Relaxed structures: In0.375Ga0.625As/In0.3125Ga0.6875As0.375P0.625 on In0.375Al0.625As(001)

Each layer is strained to the substrate's lattice, and an alloy is one quasirandom cell.

A superlattice of the two layers (As35Ga33In15P13), relaxed in r2SCAN:
96
Lattice="8.235 0 0 0 8.235 0 0 0 33.8983" pbc="T T T"
Ga 8.2 4.176 0.643
Ga 4.142 4.142 0.67
Ga 4.147 8.213 0.682
In 8.204 8.192 0.705
As 2.051 4.213 2.002
As 6.175 4.19 2.066
As 2.171 8.139 2.129
As 6.061 8.154 2.194
In 2.093 2.097 3.557
In 6.141 2.095 3.617
Ga 2.096 6.135 3.552
Ga 6.137 6.132 3.578
As 0.005 6.169 4.901
As 4.11 6.067 5.025
As 0.016 2.052 5.097
As 4.1 2.169 5.208
In 0.005 4.161 6.59
Ga 4.112 4.16 6.598
In 0.005 8.18 6.594
In 4.112 8.194 6.592
As 2.163 4.138 8.083
As 6.072 4.137 8.078
As 2.061 8.229 8.197
As 6.174 8.23 8.192
Ga 2.096 2.1 9.51
Ga 6.139 2.1 9.513
Ga 2.095 6.149 9.497
Ga 6.14 6.149 9.501
As 0.004 2.176 10.846
As 0.005 6.077 10.79
As 4.112 6.176 10.911
As 4.114 2.062 10.969
Ga 0.008 4.165 12.297
Ga 4.111 4.158 12.322
In 0.01 8.211 12.286
Ga 4.111 8.195 12.331
As 2.055 4.209 13.71
As 6.183 4.219 13.668
As 2.144 8.143 13.798
As 6.094 8.132 13.756
In 2.083 2.082 15.245
In 6.158 2.083 15.163
Ga 6.17 6.149 15.198
Ga 2.07 6.15 15.237
As 4.142 6.151 16.636
As 8.217 6.161 16.625
As 4.162 2.073 16.796
As 8.199 2.07 16.751
Ga 8.169 8.221 18.04
Ga 4.19 4.145 18.097
Ga 8.17 4.127 18.089
Ga 4.192 8.201 18.054
As 2.059 0.051 19.323
As 2.072 4.053 19.381
P 6.186 8.208 19.404
P 6.17 4.137 19.457
Ga 6.167 2.035 20.721
Ga 2.081 2.03 20.768
Ga 6.201 6.193 20.753
In 2.04 6.192 20.859
As 8.23 2.054 22.09
P 8.1 6.177 22.144
As 4.133 1.957 22.18
As 4.252 6.269 22.244
In 4.156 4.111 23.698
In 8.186 4.159 23.653
Ga 4.168 8.226 23.707
In 8.195 8.191 23.653
P 2.145 8.122 25.013
P 6.099 0 25.125
P 2.042 4.23 25.106
P 6.186 4.116 25.215
In 2.026 2.035 26.417
Ga 6.2 2.039 26.411
Ga 2.073 6.198 26.449
Ga 6.162 6.193 26.453
P 8.219 6.202 27.745
As 4.231 2.048 27.829
P 8.109 2.035 27.791
P 4.132 6.188 27.773
Ga 8.147 4.116 29.031
Ga 8.147 0 29.072
Ga 4.194 4.172 29.086
Ga 4.195 8.181 29.129
As 2.049 4.033 30.313
As 2.037 0.081 30.362
P 6.178 4.143 30.431
P 6.192 8.206 30.478
Ga 6.169 2.074 31.733
Ga 2.067 2.075 31.785
In 2.009 6.156 31.811
Ga 6.222 6.157 31.772
As 8.22 2.147 33.13
As 4.132 2.062 33.187
P 8.119 6.093 33.175
As 4.22 6.175 33.2
